Relaxed surfaces of Cs3SiB11H2 (C2/m)

Miller indices refer to the conventional cell with roughly a = 24.4 Å, b = 4.3 Å, c = 9.3 Å, beta = 101.0°. A slab's termination, or an adsorbate's site, needn't be the most stable one. Unless it was free, the lattice is the bulk crystal's, which may come from another functional.

A (001) slab (88 B, 24 Cs, 16 H and 8 Si atoms), relaxed in r2SCAN+rVV10:
136
Lattice="8.7517 0 0 2.1879 12.5213 0 0 0 34.2111" pbc="T T F"
Cs 2.19 0.401 7.971
Cs 6.562 0.355 7.968
Si 8.745 2.83 8.639
Si 4.382 2.856 8.635
Cs 4.374 8.068 8.915
B 2.184 11.033 9.831
B 6.567 11.041 9.83
H 8.751 5.343 10.078
H 4.377 5.363 10.124
B 4.376 4.133 10.162
B 8.751 4.126 10.152
B 1.308 2.921 10.279
B 3.064 2.929 10.281
B 5.688 2.928 10.285
B 7.443 2.92 10.283
B 4.375 1.684 10.402
B 8.753 1.669 10.41
B 2.186 12.461 10.613
B 6.566 12.47 10.608
B 3.528 10.993 10.818
B 5.223 10.996 10.818
B 7.904 11.013 10.818
B 9.6 11.01 10.818
B 2.178 9.819 10.936
B 6.574 9.826 10.933
H 2.157 8.614 10.977
H 6.595 8.622 10.975
B 4.375 3.062 11.509
B 8.753 3.054 11.505
B 6.561 11.22 11.949
Cs 2.161 5.515 12.023
Cs 6.591 5.515 12.024
B 2.19 11.211 11.952
Cs 2.188 1.041 12.623
Cs 6.563 1.041 12.624
Cs 8.751 8.821 13.148
Cs 4.376 8.84 13.197
B 4.375 3.267 13.267
B 8.752 3.264 13.267
B 2.191 11.462 13.749
B 6.561 11.464 13.749
H 4.375 5.818 14.277
H 8.752 5.815 14.284
B 4.376 4.588 14.379
B 8.752 4.585 14.382
B 1.297 3.413 14.537
B 3.079 3.415 14.536
B 5.672 3.415 14.537
B 7.455 3.413 14.537
B 4.375 2.154 14.662
B 8.753 2.151 14.662
B 4.375 0.357 14.813
B 8.752 0.356 14.812
B 3.508 11.538 14.927
B 5.244 11.539 14.927
B 7.884 11.54 14.922
B 9.619 11.54 14.923
H 2.181 9.108 15.148
H 6.57 9.109 15.146
B 2.185 10.331 15.071
B 6.567 10.332 15.069
B 8.753 3.546 15.738
B 4.375 3.55 15.737
Cs 2.188 6.09 16.381
Cs 6.564 6.088 16.378
Si 2.187 11.732 16.479
Si 6.565 11.731 16.479
Cs 2.189 1.499 17.106
Cs 6.563 1.501 17.105
Si 4.375 3.79 17.732
Si 8.753 3.789 17.732
Cs 4.376 9.434 17.833
Cs 8.752 9.432 17.83
B 2.187 11.975 18.473
B 6.565 11.971 18.474
B 4.373 5.19 19.142
B 8.755 5.191 19.14
H 4.369 6.413 19.065
H 8.758 6.413 19.063
B 1.321 3.982 19.289
B 3.055 3.982 19.289
B 5.696 3.983 19.284
B 7.432 3.983 19.284
B 4.376 2.643 19.398
B 8.751 2.644 19.399
B 4.377 0.847 19.549
B 8.751 0.849 19.549
B 3.484 12.109 19.674
B 5.268 12.107 19.675
B 7.861 12.107 19.675
B 9.643 12.108 19.675
B 2.188 10.937 19.829
B 6.564 10.934 19.832
H 2.188 9.707 19.927
H 6.564 9.704 19.934
B 4.379 4.057 20.462
B 8.749 4.06 20.462
B 2.187 12.257 20.944
B 6.564 12.255 20.944
Cs 6.563 6.682 21.014
Cs 2.189 6.701 21.063
Cs 2.188 1.96 21.587
Cs 6.563 1.96 21.589
Cs 4.349 10.007 22.187
Cs 8.779 10.007 22.188
B 4.378 4.301 22.262
B 8.75 4.311 22.259
B 2.187 12.467 22.706
B 6.565 12.459 22.702
H 4.344 6.9 23.236
H 8.783 6.907 23.234
B 4.366 5.695 23.278
B 8.762 5.702 23.275
B 1.339 4.511 23.393
B 3.036 4.508 23.393
B 5.717 4.526 23.393
B 7.412 4.528 23.393
B 4.374 3.051 23.603
B 8.754 3.061 23.599
B 4.377 1.316 23.809
B 8.751 1.331 23.801
B 1.309 0.08 23.928
B 3.064 0.073 23.926
B 5.687 0.072 23.93
B 7.444 0.079 23.932
B 6.563 11.389 24.049
H 2.189 10.178 24.134
H 6.563 10.159 24.087
B 2.189 11.396 24.059
B 4.372 4.48 24.381
B 8.755 4.489 24.381
Cs 6.565 7.453 25.296
Si 4.369 0.144 25.576
Si 8.758 0.171 25.572
Cs 2.19 2.645 26.243
Cs 6.561 2.6 26.24

A (31-2) slab (88 B, 24 Cs, 16 H and 8 Si atoms), relaxed in r2SCAN+rVV10:
136
Lattice="12.5829 0 0 -6.0581 12.7736 0 0 0 28.6839" pbc="T T F"
Cs 5.292 11.76 7.52
Cs 4.698 2.671 8.158
H 7.633 3.232 8.431
Cs 10.85 3.215 8.384
B 8.734 0.8 8.475
B 1.288 0.898 8.56
H 1.291 3.583 8.825
B 7.924 2.164 8.918
Si 1.31 9.151 8.967
B 1.273 2.417 9.122
Cs -1.409 11.507 9.13
B 7.239 0.609 9.19
B -4.399 9.394 9.309
B 2.374 12.242 9.326
B 4.868 9.275 9.456
B 6.481 9.409 9.64
B 3.27 9.232 9.71
B -4.887 12.496 9.66
B 2.25 10.705 9.987
B -4.985 10.841 10.007
B 0.351 1.314 10.118
Cs -1.53 7.434 10.057
Si 2.411 1.244 10.296
B 8.585 1.372 10.28
B 6.841 1.463 10.454
B 7.63 8.37 10.519
B 2.082 8.323 10.656
H 7.683 7.182 10.758
H 2.081 7.162 11.035
B -3.995 9.742 10.996
B 1.098 9.741 11.088
B 11.646 1.487 11.223
B 2.859 9.734 11.337
B 6.889 9.774 11.316
B 9.891 1.493 11.406
Cs 4.881 6.869 11.358
H -1.858 4.102 11.512
B 3.899 1.578 11.578
B 5.648 1.71 11.576
Cs 1.557 4.234 11.725
Cs 7.772 4.144 11.751
B 10.76 2.931 11.889
H 4.62 4.157 11.917
B 4.694 2.975 12.197
Si -2.36 10.088 12.193
B -0.279 10.053 12.289
B 10.803 0.443 12.51
B 5.744 10.077 12.536
B 3.975 10.05 12.554
B 4.793 0.567 12.685
Cs 1.765 12.401 12.756
Cs -4.541 12.388 12.867
B 4.832 11.51 13.019
B -1.238 11.591 13.004
Si -0.649 1.978 13.171
B 9.877 1.994 13.154
B 3.803 1.969 13.289
B 5.61 2.024 13.348
B -1.238 9.078 13.509
B 4.868 9.137 13.695
H -1.215 7.885 13.798
Cs 1.816 7.948 13.867
Cs 8.053 7.911 13.912
H 4.911 7.959 14.045
B -0.348 10.467 14.075
B -2.141 10.478 14.227
B 5.715 10.517 14.216
B 3.969 10.526 14.257
B 2.555 2.248 14.427
B 0.81 2.257 14.468
B 8.666 2.295 14.457
B 6.873 2.306 14.609
H 1.614 4.815 14.639
Cs 4.709 4.826 14.817
Cs -1.528 4.863 14.772
H 7.739 4.888 14.886
B 1.657 3.637 14.989
B 7.762 3.696 15.175
B 0.915 10.75 15.336
B 2.722 10.805 15.395
B -3.353 10.779 15.53
Si 7.174 10.795 15.513
B 7.762 1.183 15.68
B 1.693 1.264 15.665
Cs 11.066 0.386 15.817
Cs 4.76 0.373 15.928
B 1.732 12.207 15.999
B 0.781 2.697 16.148
B 2.55 2.724 16.13
B -4.278 12.33 16.174
B 6.804 2.72 16.395
Si 8.885 2.686 16.49
B 1.831 9.798 16.487
H 1.905 8.617 16.766
B -4.235 9.843 16.795
Cs -1.247 8.629 16.933
Cs 4.968 8.54 16.959
B 0.877 11.064 17.108
B 2.626 11.196 17.106
H 8.382 8.672 17.172
B 3.666 3.04 17.347
Cs 1.644 5.904 17.326
B -3.366 11.281 17.278
B -0.364 3 17.368
B -5.122 11.287 17.461
B 5.426 3.033 17.596
H 4.444 5.612 17.649
B 10.52 3.032 17.688
H -1.158 5.591 17.926
B 4.443 4.451 18.028
B -1.106 4.404 18.165
B -0.316 11.311 18.23
B -2.06 11.401 18.404
Si 4.114 11.53 18.388
Cs 8.054 5.34 18.627
B 6.174 11.46 18.566
B 11.51 1.933 18.677
B 4.275 2.068 18.697
B 11.411 0.277 19.024
B 0.044 3.365 19.044
B 3.255 3.542 18.974
B 1.657 3.499 19.228
B 4.151 0.531 19.357
B 10.924 3.38 19.375
B -0.714 12.164 19.494
Cs 7.934 1.266 19.554
B 5.252 10.356 19.562
Si 5.215 3.623 19.716
B -1.399 10.61 19.766
H 5.233 9.191 19.859
B 5.237 11.876 20.124
B -2.209 11.973 20.209
H -1.108 9.541 20.253
Cs -4.325 9.558 20.3
Cs 1.827 10.103 20.526
Cs 1.233 1.013 21.164

A (10-1) slab (66 B, 18 Cs, 12 H and 6 Si atoms), relaxed in r2SCAN+rVV10 with the first 36 atoms held:
102
Lattice="4.3759 0 0 0 25.1741 0 0 0 29.6835" pbc="T T F"
Cs 0 10.832 12.625
Cs 2.188 23.42 12.625
B 2.188 8.511 13.081
B 0 21.057 13.335
Cs 2.188 2.821 13.384
Cs 0 15.329 13.566
H 2.188 5.863 13.741
Si 0 0.231 13.889
B 2.188 12.808 13.912
B 2.188 7.053 14.031
H 0 18.456 14.019
B 0.87 8.247 14.252
B 3.506 8.247 14.252
B 0 19.655 14.301
B 2.188 9.55 14.53
B 1.296 20.819 14.522
B 3.08 20.819 14.522
B 0 22.059 14.785
B 2.188 11.315 14.899
B 0.892 12.556 15.161
B 3.484 12.556 15.161
B 0 23.824 15.153
B 2.188 13.719 15.383
B 1.318 25.128 15.432
B 3.058 25.128 15.432
B 0 1.147 15.652
H 2.188 14.919 15.664
Si 2.188 7.97 15.795
B 0 20.567 15.772
H 0 2.338 15.943
Cs 2.188 18.046 16.118
Cs 0 5.379 16.299
B 2.188 12.317 16.349
B 0 24.863 16.602
Cs 0 9.955 17.059
Cs 2.188 22.542 17.059
Cs 2.188 24.302 7.769
Cs 2.188 3.345 8.67
B 0 21.993 8.821
Cs 0 16.018 8.857
B 2.188 9.332 9.241
H 0 19.334 9.23
Si 2.188 13.512 9.336
B 0 1.033 9.504
H 2.188 6.679 9.562
B 0 20.496 9.562
B 1.336 21.715 9.823
B 3.04 21.715 9.823
B 2.188 7.84 9.901
B 0 23.051 10.134
B 0.852 9.032 10.164
B 3.524 9.032 10.164
B 2.188 10.404 10.445
B 0 24.757 10.469
B 1.304 0.828 10.705
B 3.072 0.828 10.705
B 2.188 12.098 10.782
B 0 2.015 10.904
B 0.872 13.38 10.978
B 3.504 13.38 10.978
H 0 3.223 11.116
B 2.188 14.547 11.125
B 2.188 8.81 11.326
Si 0 21.423 11.342
H 2.188 15.769 11.358
Cs 0 6.267 11.644
Cs 2.188 18.803 11.77
B 0 0.62 11.885
B 2.188 13.157 12.177
B 0 20.221 17.524
B 2.188 7.586 17.792
Cs 0 14.499 17.803
Cs 2.188 2.024 18.067
Si 2.188 11.964 18.342
H 0 17.597 18.274
B 0 24.524 18.381
H 2.188 4.965 18.496
B 0 18.805 18.53
B 2.188 6.146 18.72
B 1.314 19.983 18.734
B 3.062 19.983 18.734
B 0.863 7.355 18.925
B 3.513 7.355 18.925
B 0 21.247 18.972
B 2.188 8.672 19.169
B 0 22.966 19.273
B 2.188 10.347 19.534
B 1.334 24.359 19.524
B 3.042 24.359 19.524
B 0 0.365 19.786
B 0.856 11.643 19.875
B 3.519 11.643 19.875
B 2.188 7.206 19.981
H 0 1.524 20.085
B 2.188 12.853 20.142
Si 0 19.698 20.345
H 2.188 14.014 20.492
Cs 2.188 17.042 20.545
B 0 24.071 20.484
B 2.188 11.356 20.904
Cs 2.188 21.995 21.747
Cs 0 9.05 21.874
